Relaxed crystal structures

K5CoO2S (P4/mmm), relaxed in r2SCAN+rVV10:
{"group": "P4/mmm", "cell": {"a": 5.2, "c": 8.63}, "sites": [["K", "1a", 0, 0, 0], ["K", "4i", 0, 0.5, 0.2561], ["Co", "1b", 0, 0, 0.5], ["O", "2g", 0, 0, 0.299], ["S", "1c", 0.5, 0.5, 0]]}

CoCO3 (R-3c), relaxed in r2SCAN+rVV10:
{"group": "R-3c", "cell": {"a": 4.644, "c": 14.675}, "sites": [["Co", "6b", 0, 0, 0], ["C", "6a", 0, 0, 0.25], ["O", "18e", 0.2768, 0, 0.25]]}

CoFeO(PO4) (C2/c), relaxed in r2SCAN+rVV10:
{"group": "C2/c", "cell": {"a": 7.572, "b": 7.519, "c": 7.109, "beta": 120.87}, "sites": [["Fe", "4b", 0, 0.5, 0], ["Co", "4c", 0.25, 0.25, 0], ["P", "4e", 0, 0.12, 0.25], ["O", "4e", 0, 0.6078, 0.25], ["O", "8f", 0.0328, 0.2391, 0.0954], ["O", "8f", 0.8111, -0.0012, 0.1289]]}

Co2O(SO4) (I41/amd), relaxed in r2SCAN+rVV10:
{"group": "I4_1/amd", "origin": 2, "cell": {"a": 5.486, "c": 11.761}, "sites": [["Co", "8c", 0, 0, 0], ["S", "4b", 0, 0.25, 0.375], ["O", "4a", 0, 0.75, 0.125], ["O", "16h", 0.2767, 0.75, 0.9451]]}

Co(OH)F (Pmn21), relaxed in r2SCAN+rVV10:
{"group": "Pmn2_1", "cell": {"a": 3.064, "b": 4.566, "c": 5.055}, "sites": [["Co", "2a", 0, 0.2686, 0], ["O", "2a", 0, 0.4894, 0.36], ["F", "2a", 0, 0.0005, 0.6598], ["H", "2a", 0, 0.3144, 0.4711]]}

Co2(PO4)F (I41/amd), relaxed in r2SCAN+rVV10:
{"group": "I4_1/amd", "origin": 2, "cell": {"a": 5.311, "c": 12.698}, "sites": [["Co", "8c", 0, 0, 0], ["P", "4b", 0, 0.25, 0.375], ["O", "16h", 0, 0.0093, 0.3069], ["F", "4a", 0, 0.75, 0.125]]}

Co2(PO4)F (I41/amd), relaxed in r2SCAN:
{"group": "I4_1/amd", "origin": 2, "cell": {"a": 5.325, "c": 12.759}, "sites": [["Co", "8c", 0, 0, 0], ["P", "4b", 0, 0.25, 0.375], ["O", "16h", 0, 0.01, 0.307], ["F", "4a", 0, 0.75, 0.125]]}

Co2(AsO4)F (I41/amd), relaxed in r2SCAN+rVV10:
{"group": "I4_1/amd", "origin": 2, "cell": {"a": 5.497, "c": 12.777}, "sites": [["Co", "8c", 0, 0, 0], ["As", "4b", 0, 0.25, 0.375], ["O", "16h", 0, 0.0048, 0.6993], ["F", "4a", 0, 0.75, 0.125]]}

CoVO(PO4) (C2/c), relaxed in r2SCAN+rVV10:
{"group": "C2/c", "cell": {"a": 7.567, "b": 7.5, "c": 7.141, "beta": 120.89}, "sites": [["V", "4b", 0, 0.5, 0], ["Co", "4c", 0.25, 0.25, 0], ["P", "4e", 0, 0.1204, 0.25], ["O", "4e", 0, 0.5985, 0.25], ["O", "8f", 0.0315, 0.24, 0.0951], ["O", "8f", 0.8113, -0.0019, 0.1331]]}

Co2O(PO4) (C2/c), relaxed in r2SCAN+rVV10:
{"group": "C2/c", "cell": {"a": 7.504, "b": 7.508, "c": 6.965, "beta": 120.08}, "sites": [["Co", "4b", 0, 0.5, 0], ["Co", "4c", 0.25, 0.25, 0], ["P", "4e", 0, 0.1163, 0.25], ["O", "4e", 0, 0.6018, 0.25], ["O", "8f", 0.0337, 0.2362, 0.093], ["O", "8f", 0.8114, -0.0061, 0.1325]]}
